Relaxed crystal structures

Ca2CrVO6 (P21/c), relaxed in r2SCANh:
{"group": "P2_1/n", "cell": {"a": 5.275, "b": 5.333, "c": 7.487, "beta": 90.05}, "sites": [["Ca", "4e", 0.9931, 0.0384, 0.2495], ["V", "2b", 0.5, 0, 0], ["Cr", "2c", 0, 0.5, 0], ["O", "4e", 0.0665, 0.487, 0.2562], ["O", "4e", 0.7047, 0.2817, 0.0352], ["O", "4e", 0.718, 0.2941, 0.4659]]}

Ca4CrV3O12 (P-1), relaxed in r2SCAN:
{"group": "P-1", "cell": {"a": 5.286, "b": 5.343, "c": 7.516, "alpha": 90.01, "beta": 89.99, "gamma": 89.67}, "sites": [["Ca", "2i", 0.9927, 0.0384, 0.2469], ["Ca", "2i", 0.5051, 0.5357, 0.2477], ["V", "1d", 0.5, 0, 0], ["V", "1g", 0, 0.5, 0.5], ["Cr", "1c", 0, 0.5, 0], ["V", "1f", 0.5, 0, 0.5], ["O", "2i", 0.0639, 0.4873, 0.2554], ["O", "2i", 0.4355, 0.99, 0.248], ["O", "2i", 0.7062, 0.2835, 0.033], ["O", "2i", 0.7828, 0.7934, 0.0337], ["O", "2i", 0.7149, 0.288, 0.4674], ["O", "2i", 0.7841, 0.7886, 0.4663]]}

Sr4CrTiV2O12 (Cmmm), relaxed in r2SCAN+U:
{"group": "Cmmm", "cell": {"a": 7.761, "b": 7.662, "c": 7.752}, "sites": [["Sr", "8m", 0.25, 0.25, 0.2463], ["V", "2a", 0, 0, 0], ["Cr", "2b", 0.5, 0, 0], ["Ti", "2c", 0.5, 0, 0.5], ["V", "2d", 0, 0, 0.5], ["O", "4g", 0.244, 0, 0], ["O", "4i", 0, 0.2429, 0], ["O", "4h", 0.2509, 0, 0.5], ["O", "4j", 0, 0.2407, 0.5], ["O", "4k", 0, 0, 0.2448], ["O", "4l", 0, 0.5, 0.2516]]}

Ca4FeV3O12 (P-1), relaxed in r2SCAN+U:
{"group": "P-1", "cell": {"a": 5.318, "b": 5.42, "c": 7.515, "alpha": 90.08, "beta": 89.77, "gamma": 89.25}, "sites": [["Ca", "2i", 0.9874, 0.0449, 0.2508], ["Ca", "2i", 0.5061, 0.542, 0.2526], ["V", "1d", 0.5, 0, 0], ["V", "1g", 0, 0.5, 0.5], ["Fe", "1c", 0, 0.5, 0], ["V", "1f", 0.5, 0, 0.5], ["O", "2i", 0.0715, 0.4835, 0.2596], ["O", "2i", 0.4248, 0.9862, 0.2444], ["O", "2i", 0.7, 0.2824, 0.0385], ["O", "2i", 0.7812, 0.7994, 0.0393], ["O", "2i", 0.7099, 0.2884, 0.4615], ["O", "2i", 0.7796, 0.7956, 0.4614]]}

Ca4CrV3O12 (I41/a), relaxed in r2SCAN+U:
{"group": "I4_1/a", "origin": 2, "cell": {"a": 12.591, "c": 12.58}, "sites": [["Ca", "16f", 0.1256, -0.009, 0.7564], ["Ca", "8e", 0, 0.25, 0.3719], ["Ca", "8d", 0, 0, 0.5], ["Cr", "8c", 0, 0, 0], ["V", "4b", 0, 0.25, 0.625], ["V", "4a", 0, 0.25, 0.125], ["V", "16f", 0.1249, 0.0091, 0.2457], ["O", "16f", 0.0297, 0.0637, 0.333], ["O", "16f", 0.0392, 0.9526, 0.1477], ["O", "16f", 0.2188, 0.1043, 0.1952], ["O", "16f", 0.2127, 0.9199, 0.305], ["O", "16f", 0.9345, 0.1674, 0.5386], ["O", "16f", 0.8997, 0.2042, 0.2162]]}

Ca4CrV3O12 (R-3), relaxed in r2SCAN+U:
{"group": "R-3", "cell": {"a": 17.79, "c": 10.902}, "sites": [["Ca", "3a", 0, 0, 0], ["Ca", "9e", 0.5, 0, 0], ["Ca", "18f", 0.003, 0.1261, 0.256], ["Ca", "18f", 0.0045, 0.6265, 0.2527], ["Cr", "3b", 0, 0, 0.5], ["Cr", "9d", 0.5, 0, 0.5], ["V", "18f", 0.0393, 0.83, 0.0799], ["V", "18f", 0.0433, 0.2078, 0.5864], ["O", "18f", 0.0013, 0.8987, 0.1206], ["O", "18f", 0.0076, 0.0943, 0.6147], ["O", "18f", 0.0245, 0.7478, 0.3807], ["O", "18f", 0.0377, 0.2759, 0.877], ["O", "18f", 0.049, 0.2252, 0.4254], ["O", "18f", 0.0577, 0.8205, 0.9239], ["O", "18f", 0.0731, 0.5468, 0.3483], ["O", "18f", 0.0758, 0.5301, 0.8233]]}
